Relaxed structures: amorphous SiO2/HfO2 with an oxide layer of 75% Th and 25% Li

Each slab has the added oxide between SiO2 below and HfO2 above. Learned potentials melted, quenched and relaxed it. DFT then relaxed only its middle, for up to 12 steps.

A slab (Hf24Li2O109Si24Th6), relaxed in r2SCAN:
165
Lattice="10.5 0 0 0 10.5 0 0 0 29" pbc="T T F"
O 5.556 5.339 5.179
O 2.915 6.08 5.206
O 3.831 10.454 5.219
O 4.749 7.971 5.3
O 6.627 9.704 5.323
O 1.243 9.675 5.454
O 7.293 3.114 5.731
Si 4.431 6.442 5.685
O 9.223 9.119 5.721
O 1.045 4.351 5.84
O 0.517 7.113 5.838
Si 5.069 9.499 5.758
Si 2.395 0.167 6.017
O 1.891 1.73 6.072
O 9.864 2.401 6.143
Si 1.555 5.878 6.096
Si 6.113 4.17 6.178
Si 0.204 8.68 6.23
Si 7.862 9.688 6.399
Si 0.844 2.901 6.576
Si 8.362 2.306 6.709
O 4.822 3.277 6.65
O 8.015 0.734 6.888
O 4.457 6.346 7.299
O 5.171 9.845 7.358
O 6.718 4.893 7.517
O 2.683 10.059 7.504
O 7.599 8.615 7.614
O 1.917 5.953 7.677
O 0.293 8.938 7.837
Si 4.509 2.993 8.23
O 8.348 3.036 8.18
O 0.941 3.118 8.19
Si 4.021 10.445 8.339
O 3.85 1.557 8.429
Si 3.371 5.82 8.362
Si 7.117 3.914 8.76
O 3.652 4.265 8.779
O 5.896 2.934 9.063
Si 7.427 8.935 9.216
O 0.176 0.612 9.264
Si 10.472 9.462 9.33
Si 0.571 2.183 9.539
O 3.568 6.908 9.588
O 8.99 8.842 9.688
O 4.106 9.637 9.734
O 6.172 7.994 9.776
O 7.072 10.425 9.818
O 7.562 4.813 9.999
Si 4.581 8.104 10.252
O 9.835 2.805 10.38
O 0.966 8.784 10.4
O 1.826 2.35 10.526
O 9.752 6.143 10.937
O 4.328 2.468 11.17
Li 4.186 0.557 11.296
Si 8.342 5.448 11.271
Si 7.249 0.282 11.414
O 7.633 1.888 11.541
Si 2.916 3.092 11.474
Th 1.245 6.934 11.521
O 2.747 4.722 11.642
Si 9.061 2.675 11.785
O 4.197 8 11.792
Li 5.892 2.932 11.957
O 7.225 6.28 12.115
O 8.463 9.936 12.095
O 5.867 0.02 12.159
O 8.697 4.182 12.261
O 3.059 0.005 12.714
O 9.892 2.023 12.972
O 2.643 2.695 13.111
O 5.652 4.33 13.233
O 9.709 7.821 13.291
Si 6.507 5.71 13.502
O 1.317 6.057 13.487
Si 8.787 9.152 13.494
Si 2.876 1.169 13.79
Th 4.898 9.211 13.829
Th 3.548 4.962 13.945
O 5.258 6.648 14.006
O 7.367 8.9 14.284
O 7.727 5.515 14.536
O 9.528 10.171 14.549
O 4.277 1.04 14.607
Hf 10.304 1.609 14.833
Th 9.818 6.018 14.778
O 1.669 1.059 14.871
O 3.097 8.451 14.879
O 0.142 3.622 15.526
O 3.614 3.298 15.77
O 2.39 5.675 15.897
O 5.798 10.318 16.153
O 8.964 1.454 16.33
O 9.102 7.425 16.321
Th 7.928 9.816 16.482
Hf 4.72 1.553 16.587
Hf 2.805 7.591 16.563
Hf 1.937 3.833 16.737
O 4.648 7.147 17.141
O 6.323 2.227 17.486
O 0.998 7.677 17.47
O 1.02 2.125 17.624
O 0.469 5.069 17.895
O 8.277 5.098 17.862
Th 9.381 3.032 17.979
O 6.779 8.598 18.148
O 3.093 9.089 18.141
Hf 9.595 6.769 18.189
O 3.689 1.346 18.262
O 2.823 3.906 18.546
O 9.621 8.824 18.72
Hf 4.806 8.101 18.782
O 8.117 0.498 18.88
Hf 1.426 8.603 19.236
Hf 2.019 1.797 19.329
Hf 6.527 1.712 19.432
O 2.944 6.955 19.413
Hf 7.038 5.131 19.526
Hf 1.81 5.294 19.542
O 8.057 3.24 19.666
O 8.222 6.879 19.713
Hf 7.872 9.044 19.701
O 1.088 0.043 19.785
O 5.643 6.689 19.942
O 0.663 3.356 19.97
O 5.636 3.537 19.978
O 0.421 6.841 19.952
O 5.809 10.301 19.976
O 1.746 1.653 21.59
O 6.996 1.653 21.588
O 1.747 5.153 21.593
O 6.997 5.155 21.59
O 1.75 8.648 21.595
O 6.998 8.651 21.591
O 4.469 1.661 21.784
O 9.719 1.652 21.782
O 4.468 5.164 21.786
O 9.72 5.156 21.786
O 4.469 8.659 21.786
O 9.721 8.653 21.786
Hf 0.334 3.404 22.073
Hf 5.584 3.412 22.072
Hf 0.338 6.905 22.078
Hf 5.587 6.91 22.075
Hf 0.335 10.404 22.073
Hf 5.584 10.409 22.072
Hf 2.999 1.659 23.174
Hf 8.247 1.652 23.173
Hf 2.999 5.16 23.178
Hf 8.249 5.154 23.175
Hf 3.002 8.657 23.179
Hf 8.25 8.653 23.175
O 1.703 3.41 23.548
O 6.953 3.408 23.547
O 6.957 6.905 23.548
O 1.704 10.409 23.548
O 6.952 10.407 23.547
O 4.145 3.411 23.598
O 9.394 3.402 23.596
O 1.708 6.904 23.553
O 4.151 6.912 23.605
O 9.399 6.905 23.603
O 4.145 10.411 23.597
O 9.394 10.403 23.597

A slab (Hf24Li2O109Si24Th6), relaxed in r2SCAN:
165
Lattice="10.5 0 0 0 10.5 0 0 0 29" pbc="T T F"
O 7.792 6.409 5.231
O 9.318 0.576 5.344
O 5.131 6.697 5.339
O 4.4 3.028 5.421
O 6.5 4.325 5.384
O 0.735 9.336 5.369
O 9.634 3.344 5.515
O 1.735 3.892 5.606
O 2.828 7.731 5.628
O 7.236 1.981 5.67
O 10.344 5.91 5.722
Si 6.416 5.857 5.806
Si 8.843 1.992 6.005
Si 5.953 2.95 5.986
O 9.013 8.357 5.984
Si 0.259 4.372 6.125
Si 9.833 9.723 6.081
Si 9.035 6.769 6.186
Si 2.049 9.017 6.226
Si 3.193 3.701 6.334
O 2.794 10.474 6.333
Si 3.943 6.858 6.441
O 3.531 5.275 6.815
O 6.294 5.914 7.435
O 3.059 2.506 7.456
O 9.304 1.963 7.574
O 5.747 2.725 7.575
Si 2.815 0.906 7.686
O 4.352 7.884 7.678
O 1.593 8.544 7.708
O 9.842 10.011 7.681
O 0.318 4.396 7.753
O 8.743 6.346 7.759
Si 10.226 0.905 8.408
O 1.346 0.961 8.377
Si 7.461 5.685 8.537
O 3.918 0.04 8.571
O 7.516 4.09 8.854
Si 6.265 3.036 9.057
Si 5.207 7.333 9.08
Si 0.848 4.992 9.181
O 0.851 6.616 9.237
Si 1.416 8.113 9.268
O 2.345 4.445 9.522
O 6.76 6.777 9.551
O 6.971 1.766 9.738
O 4.377 6.107 9.706
O 4.956 3.577 9.816
O 2.94 8.191 9.768
O 9.641 0.989 9.876
Si 3.825 9.546 9.876
O 5.257 8.732 9.991
Si 3.805 4.673 10.234
O 10.221 4.545 10.252
O 0.776 9.104 10.419
Si 8.287 1.421 10.638
O 3.146 10.229 11.201
O 8.73 2.711 11.491
O 7.84 0.225 11.555
Si 9.955 3.772 11.644
O 3.734 4.707 11.81
Si 1.58 9.709 11.765
O 7.823 8.063 12.029
O 0.88 3.133 12.052
O 0.829 0.553 12.268
Th 5.899 7.099 12.508
Si 7.559 9.537 12.599
O 9.397 4.708 12.828
O 5.918 9.485 12.937
O 6.699 5.088 12.976
O 1.84 8.752 13.002
Li 4.157 10.26 12.959
Si 1.121 1.912 13.137
O 2.655 1.988 13.643
O 3.963 6.896 13.562
Si 8.033 4.663 13.755
O 8.189 9.906 14.011
Li 8.787 1.347 14.148
Th 3.474 4.599 14.055
O 0.079 2.202 14.339
O 7.858 3.216 14.481
O 1.462 5.772 14.58
O 6.509 7.389 14.808
O 3.965 9.885 14.792
O 4.942 3.04 14.9
O 8.548 5.643 14.948
Th 2.583 7.922 15.057
Th 6.324 9.61 15.479
Th 0.132 4.323 15.686
O 8.024 1.03 15.859
Th 3.341 1.435 15.869
O 2.341 3.58 15.921
Hf 6.616 2.679 16.045
O 3.723 6.002 15.988
O 0.828 0.039 16.415
O 5.473 0.997 16.412
Hf 7.379 6.457 16.448
O 6.765 4.546 16.897
Hf 9.597 0.82 17.091
O 8.819 7.762 17.098
O 1.146 8.007 17.2
O 10.489 2.616 17.285
O 6.242 8.157 17.324
O 3.491 9.148 17.274
O 9.23 5.255 17.44
O 4.416 3.257 17.56
Hf 3.201 4.931 17.558
O 1.223 5.281 17.735
O 7.816 2.4 17.94
Hf 10.391 6.88 18.14
Hf 1.733 9.804 18.16
O 2.71 1.199 18.291
O 8.197 10.299 18.413
O 4.025 6.272 18.713
Hf 7.82 4.376 18.757
O 7.331 6.29 18.785
Hf 4.376 8.146 18.858
Hf 7.75 8.274 18.933
O 0.192 0.635 18.956
Hf 4.259 2.258 19.237
Hf 0.77 2.537 19.181
O 5.544 0.76 19.275
Hf 7.333 1.276 19.503
O 9.701 8.154 19.541
O 2.551 3.485 19.64
O 6.201 3.344 19.72
O 9.554 3.563 19.709
O 2.66 8.907 19.703
O 6.039 8.8 19.794
O 0.825 2.236 21.362
O 4.322 2.238 21.362
O 7.823 2.238 21.364
O 0.824 7.488 21.354
O 4.325 7.489 21.354
O 7.826 7.489 21.356
O 4.321 4.763 21.549
O 7.827 10.018 21.548
O 0.825 4.763 21.552
O 7.823 4.765 21.552
O 0.824 10.015 21.552
O 4.329 10.017 21.551
Hf 2.573 3.646 21.844
Hf 6.072 3.649 21.841
Hf 9.573 3.649 21.843
Hf 2.577 8.9 21.834
Hf 6.077 8.9 21.835
Hf 9.575 8.9 21.837
Hf 0.825 0.983 22.946
Hf 4.327 0.984 22.945
Hf 7.826 0.984 22.945
Hf 0.826 6.236 22.939
Hf 4.324 6.237 22.937
Hf 7.824 6.237 22.939
O 2.572 2.277 23.32
O 6.07 2.281 23.318
O 9.576 2.279 23.318
O 2.573 7.529 23.307
O 6.075 7.532 23.309
O 9.577 7.53 23.311
O 2.575 5.087 23.369
O 6.072 5.091 23.363
O 9.573 5.089 23.366
O 2.577 10.335 23.365
O 6.079 10.337 23.367
O 9.573 10.335 23.37

A slab (Hf24Li2O109Si24Th6), relaxed in r2SCAN:
165
Lattice="10.5 0 0 0 10.5 0 0 0 29" pbc="T T F"
O 3.676 7.601 5.159
O 3.082 10.198 5.293
O 2.661 4.949 5.449
O 5.307 5.463 5.374
O 2.122 2.226 5.456
O 0.123 4.007 5.651
O 5.762 9.239 5.666
Si 3.829 6.07 5.756
Si 4.127 9.036 5.838
O 0.396 0.261 5.884
O 7.866 4.524 5.908
O 7.292 7.121 5.899
Si 1.979 0.696 6.031
O 8.884 2.026 6.009
Si 1.704 3.715 6.012
O 8.358 9.813 5.963
Si 9.169 3.607 6.333
Si 6.698 5.622 6.255
Si 7.172 8.71 6.332
Si 9.377 0.523 6.461
O 3.804 6.419 7.339
O 4.008 9.13 7.455
O 2.336 0.606 7.626
O 1.901 3.538 7.615
O 6.119 5.39 7.807
O 9.402 3.874 7.918
O 7.287 8.563 7.966
O 9.405 0.626 8.088
O 8.967 6.445 8.202
Si 4.685 5.792 8.53
Si 3.455 10.267 8.45
Si 9.754 5.168 8.823
O 0.86 5.498 8.875
Si 8.414 7.812 8.876
O 9.733 8.736 8.946
O 4.608 0.813 8.973
Si 2.05 4.311 9.007
O 3.654 4.624 9.075
Si 9.605 10.269 9.416
O 2.837 9.653 9.786
O 4.801 6.64 9.898
O 1.783 3.235 10.202
O 0.421 0.061 10.256
O 8.293 0.13 10.262
O 9.233 4.954 10.328
Si 5.169 1.362 10.372
O 7.85 7.788 10.401
O 6.626 2.152 10.475
Si 1.795 10.082 10.944
O 4.135 2.347 11.07
O 5.796 0.054 11.195
Li 5.833 8.527 11.177
Si 7.3 0.833 11.295
Li 6.851 3.955 11.332
Si 2.566 2.496 11.433
Si 4.423 6.178 11.507
O 2.071 0.981 11.73
O 5.697 5.322 11.927
O 2.967 5.549 11.903
Si 9.407 5.122 11.961
O 4.31 7.725 12.045
Si 8.401 8.098 11.976
O 1.924 8.92 12.022
O 0.46 4.964 12.314
O 9.45 9.232 12.306
O 9.019 6.656 12.441
O 8.245 4.226 12.571
O 7.783 0.99 12.771
O 2.308 3.232 12.81
O 6.993 8.276 12.767
Si 1.932 4.814 13.002
Si 3.212 8.504 12.989
O 3.988 9.818 13.544
Th 10.113 0.764 13.627
Th 6.919 5.727 14.049
O 2.642 7.769 14.261
O 9.801 2.636 14.54
O 4.921 6.12 14.512
Th 6.187 9.874 14.497
O 1.955 5.125 14.554
O 0.613 9.672 14.695
O 5.442 1.232 15.068
O 9.265 5.594 15.073
O 8.586 10.316 15.084
O 1.953 1.518 15.488
Th 9.915 7.724 15.498
O 6.959 4.077 15.587
O 7.412 7.575 15.58
Th 2.679 9.986 15.737
Hf 8.999 3.766 15.97
Th 3.389 6.265 16.063
O 3.951 3.7 16.212
O 4.791 8.649 16.168
Hf 5.649 2.669 16.547
O 1.43 7.929 16.474
Si 8.296 0.371 16.618
O 7.864 1.932 16.575
Hf 2.05 3.103 16.754
O 7.066 9.856 16.957
O 10.475 3.062 17.234
Hf 6.406 7.934 17.256
O 1.983 5.056 17.539
O 5.292 6.197 17.545
O 9.536 0.049 17.583
O 5.257 1.06 17.722
O 9.607 7.742 17.708
O 8.975 4.957 17.847
O 2.103 10.115 17.917
O 2.65 2.401 18.433
Hf 1.045 8.398 18.445
O 5.868 3.387 18.561
O 2.761 7.381 18.685
O 7.183 7.117 18.991
Hf 9.558 3.345 19.096
O 8.047 2.006 19.349
Hf 5.85 5.249 19.261
Hf 9.039 6.345 19.319
Hf 2.196 0.849 19.496
Hf 5.947 1.22 19.493
Hf 2.129 5.694 19.467
Hf 9.228 0.36 19.563
O 0.229 1.804 19.622
O 0.445 7.016 19.747
O 7.341 10.147 19.932
O 4.07 0.213 19.988
O 0.352 4.596 19.993
O 7.744 4.754 20.032
O 3.977 4.947 19.987
O 0.529 9.815 19.963
O 2.237 0.776 21.637
O 5.737 0.779 21.631
O 9.228 0.778 21.634
O 2.239 6.028 21.641
O 5.742 6.03 21.643
O 9.231 6.029 21.645
O 2.242 3.499 21.83
O 5.739 3.502 21.835
O 9.237 3.502 21.833
O 2.24 8.749 21.833
O 5.743 8.748 21.836
O 9.239 8.748 21.833
Hf 0.49 4.615 22.122
Hf 3.99 4.615 22.124
Hf 7.488 4.619 22.127
Hf 0.489 9.864 22.118
Hf 3.992 9.863 22.117
Hf 7.49 9.864 22.117
Hf 2.24 2.026 23.22
Hf 5.738 2.024 23.22
Hf 9.236 2.028 23.219
Hf 2.241 7.278 23.225
Hf 5.742 7.277 23.23
Hf 9.239 7.279 23.229
O 0.482 0.731 23.59
O 3.992 0.729 23.59
O 7.485 0.732 23.591
O 0.49 3.172 23.642
O 3.987 3.171 23.649
O 7.488 3.174 23.649
O 0.491 5.981 23.597
O 3.99 5.981 23.599
O 7.487 5.982 23.607
O 0.49 8.424 23.647
O 3.991 8.423 23.647
O 7.493 8.426 23.651

A slab (Hf24Li2O109Si24Th6), relaxed in r2SCAN:
165
Lattice="10.5 0 0 0 10.5 0 0 0 29" pbc="T T F"
O 2.317 4.683 5.086
O 10.159 4.002 5.248
O 4.77 3.497 5.279
O 4.715 6.122 5.357
O 7.372 3.883 5.638
Si 3.841 4.795 5.678
O 1.594 2.268 5.86
Si 1.159 3.825 5.874
O 6.919 7.622 5.89
O 6.469 1.469 6.112
O 2.811 0.039 6.232
Si 6.066 3.047 6.162
Si 8.874 3.632 6.2
O 8.157 9.908 6.233
Si 5.41 7.195 6.366
O 4.389 8.449 6.434
O 8.982 2.022 6.493
O 9.612 7.793 6.647
Si 7.846 0.887 6.789
Si 8.081 8.376 6.774
Si 2.26 1.358 7.008
Si 3.17 9.232 7.125
O 3.602 4.779 7.277
O 1.856 8.238 7.292
O 1.033 4.197 7.461
O 8.996 4.578 7.522
O 5.712 3.369 7.734
O 3.384 2.216 7.821
Si 0.318 7.854 7.767
O 5.585 6.609 7.881
O 1.217 0.791 8.111
Si 4.162 3.597 8.22
O 7.567 8.204 8.333
O 7.768 0.681 8.374
Si 10.361 4.846 8.375
O 0.245 6.421 8.541
O 3.718 9.927 8.502
O 10.392 9.069 8.744
Si 6.622 7.006 9.075
Si 0.664 10.347 9.317
O 6.926 5.447 9.599
O 4.364 4.218 9.68
Si 8.395 1.042 9.822
O 8.898 2.59 9.757
O 10.23 4.647 9.992
Si 3.464 10.281 10.079
O 9.924 0.435 10.174
O 1.177 2.67 10.325
O 1.877 9.871 10.286
Si 5.846 4.464 10.397
O 3.409 1.402 10.501
O 6.114 7.655 10.483
Si 10.141 3.15 10.622
O 6.339 3.053 10.909
O 7.525 0.476 11.018
O 4.64 9.857 11.028
Li 0.266 6.403 11.182
Si 2.339 2.262 11.391
Li 9.195 9.752 11.549
O 9.59 7.877 11.607
O 5.416 5.412 11.694
Si 5.939 6.964 11.961
Th 5.567 1.254 12.103
O 3.265 3.328 12.121
O 9.888 2.977 12.199
O 1.531 1.458 12.562
O 7.368 6.827 12.727
O 1.356 5.652 12.79
Si 8.754 7.672 12.934
O 4.761 7.45 12.954
O 9.73 0.508 13.216
Si 0.097 1.878 13.203
O 8.169 9.098 13.508
Th 3.802 4.894 13.62
O 4.398 0.18 13.675
O 7.228 1.152 13.779
O 5.378 3.363 13.999
Si 8.409 0.085 14.094
Si 0.793 6.34 14.115
O 9.759 6.988 14.06
O 0.136 2.499 14.66
O 2.041 7.251 14.705
Th 4.079 8.878 14.664
O 2.715 4.103 15.412
O 0.473 5.354 15.419
O 7.556 5.193 15.505
O 5.978 8.52 15.469
Th 6.775 2.751 15.568
O 8.62 0.215 15.68
O 4.56 6.205 15.664
Hf 1.157 3.137 16.247
Hf 6.394 6.806 16.354
O 5.371 1.376 16.48
Hf 9.226 5.773 16.49
O 8.408 7.709 16.526
O 0.423 9.294 16.824
Th 2.517 6.224 16.887
O 1.703 1.419 17.024
Hf 9.022 9.526 17.244
O 9.891 3.903 17.275
O 2.92 8.427 17.465
O 6.775 3.15 17.769
O 0.306 6.567 17.798
O 1.844 4.183 17.994
O 7.63 5.747 17.968
O 5.792 7.527 18.135
Hf 1.558 10.25 18.08
O 7.446 0.232 18.279
Hf 5.429 1.334 18.428
O 10.117 0.252 18.758
O 3.923 10.465 18.812
O 4.336 2.881 19.049
O 3.559 6.004 18.964
O 8.978 8.361 19.167
Hf 0.087 4.047 19.26
Hf 7.459 4.063 19.397
Hf 7.322 7.24 19.493
Th 4.051 8.306 19.504
O 9.086 2.757 19.609
Hf 0.094 7.244 19.618
Hf 3.034 4.097 19.68
Hf 8.497 0.87 19.786
O 9.182 5.538 19.85
O 1.394 8.829 19.859
O 1.379 2.706 20.048
O 6.698 2.074 20.119
O 1.247 5.572 20.185
O 6.369 5.582 20.207
O 6.274 8.899 20.185
O 2.623 0.407 21.76
O 7.874 0.4 21.768
O 2.621 3.908 21.764
O 7.872 3.905 21.768
O 2.616 7.415 21.762
O 7.869 7.404 21.766
O 0.097 0.407 21.955
O 5.348 0.406 21.961
O 0.096 3.908 21.956
O 5.348 3.907 21.961
O 0.092 7.409 21.956
O 5.343 7.407 21.959
Hf 1.213 2.158 22.245
Hf 1.21 5.66 22.247
Hf 1.212 9.158 22.244
Hf 6.463 2.156 22.254
Hf 6.46 5.658 22.252
Hf 6.462 9.156 22.252
Hf 3.876 0.405 23.346
Hf 9.131 0.404 23.348
Hf 3.876 3.906 23.348
Hf 9.128 3.905 23.349
Hf 3.873 7.408 23.347
Hf 9.126 7.406 23.348
O 2.584 2.159 23.717
O 7.837 2.158 23.723
O 2.581 5.662 23.718
O 7.834 5.658 23.722
O 2.583 9.163 23.718
O 7.834 9.155 23.724
O 5.025 2.156 23.774
O 10.277 2.155 23.769
O 5.021 5.657 23.774
O 10.275 5.657 23.771
O 5.024 9.154 23.774
O 10.277 9.157 23.771

A slab (Hf24Li2O109Si24Th6), relaxed in r2SCAN:
165
Lattice="10.5 0 0 0 10.5 0 0 0 29" pbc="T T F"
O 1.498 8.148 5.094
O 4.139 8.991 5.223
O 9.318 9.075 5.196
O 3.448 6.298 5.513
O 6.758 9.815 5.463
Si 2.994 7.885 5.697
Si 0.307 8.926 5.885
O 0.81 10.486 5.988
Si 5.265 9.789 6.149
Si 8.231 9.89 6.122
O 5.073 0.924 6.324
O 8.931 0.849 6.513
O 4.364 3.748 6.554
O 0.397 2.699 6.766
Si 3.603 5.219 6.774
Si 0.012 1.104 6.876
Si 4.455 2.186 7.161
O 2.082 4.79 7.205
O 2.825 8.132 7.304
O 10.45 8.149 7.303
O 2.952 1.601 7.359
O 5.263 8.869 7.527
O 8.076 9.159 7.555
Si 1.056 3.74 7.875
O 4.382 6.175 7.882
O 8.307 6.559 7.974
Si 9.045 8.014 8.133
Si 4.171 7.804 8.163
O 0.596 0.721 8.374
O 5.297 2.321 8.56
Si 2.056 1.378 8.692
O 6.665 4.502 8.675
O 10.365 4.466 8.681
O 1.789 2.924 9.102
Si 7.52 5.758 9.149
Si 6.136 3.242 9.632
O 2.81 0.447 9.741
O 4.009 8.062 9.72
O 8.91 8.315 9.775
O 6.663 6.9 9.911
O 7.434 2.389 10.257
Si 10.014 4.599 10.264
O 8.59 5.333 10.28
Si 7.459 8.121 10.643
O 6.24 9.206 10.694
O 5.301 3.82 10.854
O 9.857 3.188 11.009
Li 10.437 7.784 11.029
O 0.502 5.587 11.112
Si 4.767 8.554 11.072
O 0.886 9.406 11.068
Si 2.29 10.323 11.127
O 9.317 0.717 11.358
Si 8.616 2.194 11.36
O 3.598 9.571 11.702
O 1.517 0.923 12.048
Si 0.098 0.041 12.1
O 8.064 7.798 12.101
O 4.858 7.476 12.233
O 7.222 5.306 12.798
Si 0.641 5.82 12.761
O 5.064 1.874 12.919
O 8.113 2.504 12.881
O 1.64 7.056 12.911
Th 5.425 4.056 13.11
Si 8.083 6.571 13.225
O 9.676 6.218 13.308
O 6.195 9.991 13.418
O 1.135 4.455 13.475
O 10.211 9.867 13.486
Si 5.105 0.607 13.845
Th 3.438 7.873 13.974
O 4.122 5.705 14.179
O 3.671 10.391 14.19
O 0.739 1.901 14.376
Si 8.326 2.635 14.515
O 7.54 7.164 14.628
Si 0.646 3.456 14.671
O 9.535 3.671 14.947
O 6.99 3.398 15.039
O 8.515 1.158 15.2
Th 7.348 9.387 15.184
O 4.37 3.343 15.25
O 5.536 0.868 15.484
Th 0.284 0.102 15.624
O 5.083 8.659 15.843
O 2.117 9.183 15.782
Hf 3.443 4.964 15.933
O 2.469 6.748 15.921
O 1.585 3.869 15.956
Li 7.349 5.56 16.125
O 9.257 8.773 16.17
Hf 3.769 10.46 16.276
O 2.248 1.229 16.547
Th 5.7 2.83 16.996
O 5.133 5.476 16.995
Hf 1.91 7.877 17.469
O 10.412 1.393 17.707
O 7.514 6.679 17.723
Hf 1.745 2.696 17.809
O 7.577 4.046 17.817
O 3.481 3.756 17.855
Th 5.398 7.681 17.9
O 7.299 9.232 17.867
O 4.493 1.037 18.006
O 3.492 9.204 17.951
O 0.418 9.309 17.953
O 0.094 3.874 18.122
O 0.339 6.724 18.066
Hf 9.09 7.977 18.122
O 7.252 1.464 18.15
Hf 8.935 2.626 18.461
O 3.156 6.682 18.582
O 2.006 1.365 19.399
Hf 7.298 5.337 19.42
Hf 3.612 0.005 19.525
Hf 0.326 0.117 19.478
Hf 3.916 5.049 19.473
Hf 0.135 5.298 19.507
Hf 7.378 10.473 19.459
O 5.592 6.425 19.712
O 8.977 6.509 19.728
O 9.042 9.222 19.837
O 9.081 1.235 19.907
O 5.585 3.899 19.882
O 5.505 9.574 19.909
O 8.974 3.994 20.017
O 1.997 4.318 19.951
O 1.981 9.34 20.036
O 0.28 5.211 21.616
O 3.78 5.207 21.619
O 7.261 5.21 21.621
O 0.278 10.461 21.621
O 3.763 10.454 21.616
O 7.283 10.456 21.621
O 0.274 2.688 21.819
O 3.772 2.678 21.802
O 7.268 2.683 21.808
O 0.278 7.934 21.808
O 3.776 7.93 21.81
O 7.28 7.934 21.818
Hf 2.026 3.801 22.1
Hf 5.518 3.803 22.104
Hf 9.021 3.799 22.101
Hf 5.526 9.045 22.1
Hf 2.027 9.051 22.102
Hf 9.03 9.052 22.107
Hf 0.275 1.215 23.205
Hf 3.77 1.214 23.197
Hf 7.271 1.217 23.199
Hf 0.278 6.467 23.199
Hf 3.775 6.463 23.203
Hf 7.275 6.463 23.205
O 2.028 2.365 23.628
O 5.518 2.363 23.628
O 9.017 2.364 23.627
O 2.028 5.173 23.571
O 5.521 5.171 23.582
O 9.023 5.173 23.567
O 2.026 7.615 23.629
O 5.525 7.613 23.63
O 9.03 7.613 23.631
O 2.022 10.423 23.577
O 5.521 10.423 23.563
O 9.028 10.425 23.579

A slab (Hf24Li2O109Si24Th6), relaxed in r2SCAN:
165
Lattice="10.5 0 0 0 10.5 0 0 0 29" pbc="T T F"
O 9.98 6.447 5.161
O 8.835 9.25 5.181
O 1.002 4.284 5.507
O 8.344 1.584 5.588
Si 9.176 7.733 5.799
O 3.7 4.014 5.924
O 8.813 4.104 5.902
O 4.013 0.08 5.962
O 2.123 1.965 6.027
Si 10.143 5.045 6.001
O 7.734 7.048 5.991
O 5.351 8.254 5.955
Si 8.335 0.041 6.11
O 6.27 3.27 6.173
Si 2.203 3.553 6.332
Si 7.845 2.907 6.423
O 1.362 9.98 6.386
O 6.756 10.362 6.449
O 5.545 5.747 6.542
Si 2.582 0.539 6.615
Si 5.262 9.753 6.578
Si 5.084 4.227 6.74
Si 6.294 7.138 6.672
O 10.095 8.07 7.096
O 9.394 0.018 7.365
Si 0.196 9.522 7.451
O 10.331 5.324 7.603
O 1.98 3.914 7.92
O 7.871 2.614 8.038
O 2.798 0.661 8.214
O 6.611 7.559 8.219
O 4.989 9.603 8.165
O 4.756 4.007 8.31
Si 0.583 4.335 8.65
O 10.26 2.956 8.823
O 0.914 9.46 8.9
Li 7.534 1.071 8.978
Si 6.34 3.455 8.95
Si 6.046 8.788 9.121
Si 1.959 0.075 9.477
O 7.11 4.63 9.573
O 7.371 9.665 9.558
O 5.975 2.047 9.743
O 0.93 5.191 9.952
Si 10.243 2.061 10.242
O 9.011 0.95 10.302
O 1.146 1.232 10.261
O 2.701 7.311 10.279
O 5.182 8.417 10.439
O 2.931 9.887 10.558
Si 8.424 9.974 10.816
Si 1.749 6.156 10.944
Li 7.149 5.623 10.984
Si 3.617 8.459 10.974
O 9.707 9.018 11.036
O 4.867 3.691 11.295
Si 5.568 2.234 11.358
O 10.217 2.99 11.575
O 8.178 7.044 11.613
O 2.773 5.263 11.787
O 0.577 6.878 11.827
O 5.354 6.155 11.942
O 4.52 1.179 11.987
Si 9.621 7.659 11.974
O 7.509 9.855 12.134
O 6.941 2.07 12.164
Si 4.327 4.927 12.19
O 3.682 8.518 12.584
Si 10.371 3.025 13.216
Th 6.412 7.653 13.17
Th 3.224 0.195 13.49
O 9.632 7.939 13.571
O 0.882 10 13.609
Hf 7.02 0.75 13.688
O 9.759 1.601 13.735
O 1.403 3.116 13.708
O 4.285 4.501 13.713
O 9.421 4.163 13.877
O 7.474 5.957 14.011
O 5.464 9.957 14.112
Si 10.101 0.145 14.411
O 8.513 10.261 14.7
Si 8.592 5.187 14.835
O 2.113 5.968 14.844
O 6.649 2.24 14.864
Hf 2.831 3.95 14.939
Th 0.877 7.603 14.925
O 3.616 1.841 15.006
O 5.555 7.448 15.397
O 9.719 6.14 15.596
O 3.06 9.556 15.737
O 0.14 10.458 15.944
O 4.686 4.031 16.207
Hf 5.012 9.185 16.158
Hf 5.357 2.109 16.313
O 7.899 4.745 16.259
O 6.213 0.177 16.567
O 1.999 4.046 16.743
Th 5.713 5.682 17.182
Th 1.809 0.435 17.525
Th 8.542 0.644 17.466
O 7.529 7.35 17.51
O 6.998 2.381 17.641
Hf 9.005 5.94 17.643
O 0.448 7.121 17.606
O 3.773 1.629 17.74
O 0.091 1.942 17.691
O 3.536 6.461 17.835
Hf 1.771 5.43 18.075
O 5.123 8.659 18.104
O 10.302 9.895 18.494
O 10.322 4.712 18.563
O 7.546 5.007 18.76
O 5.111 4.149 18.921
O 2.29 9.211 18.912
O 7.593 9.968 18.985
Hf 3.712 7.837 19.32
Hf 0.364 8.249 19.347
Hf 7.126 8.156 19.306
Hf 3.745 2.77 19.397
Hf 0.265 2.934 19.385
Hf 6.958 3.211 19.432
O 2.138 4.1 19.49
O 8.856 2.135 19.746
O 9.026 7.265 19.697
O 1.885 1.593 19.78
O 1.903 6.861 19.887
O 5.504 6.984 19.919
O 5.461 1.817 19.978
O 0.19 2.925 21.514
O 3.688 2.923 21.517
O 7.193 2.928 21.52
O 0.195 8.174 21.526
O 3.704 8.177 21.525
O 7.199 8.179 21.53
O 0.195 0.4 21.708
O 3.695 0.401 21.715
O 7.195 0.404 21.721
O 0.195 5.653 21.713
O 3.695 5.654 21.712
O 7.194 5.654 21.719
Hf 1.944 1.518 21.999
Hf 5.444 1.519 22.006
Hf 8.946 1.519 22.002
Hf 1.945 6.769 22.007
Hf 5.446 6.771 22.011
Hf 8.946 6.773 22.012
Hf 0.192 4.183 23.097
Hf 3.691 4.184 23.099
Hf 7.193 4.184 23.104
Hf 0.197 9.437 23.104
Hf 3.696 9.435 23.106
Hf 7.196 9.437 23.111
O 1.943 0.087 23.53
O 5.443 0.086 23.535
O 8.95 0.088 23.532
O 1.941 2.894 23.467
O 5.442 2.894 23.473
O 8.944 2.895 23.471
O 1.944 5.333 23.528
O 5.44 5.333 23.535
O 8.945 5.334 23.532
O 1.948 8.145 23.476
O 5.447 8.147 23.481
O 8.947 8.146 23.484
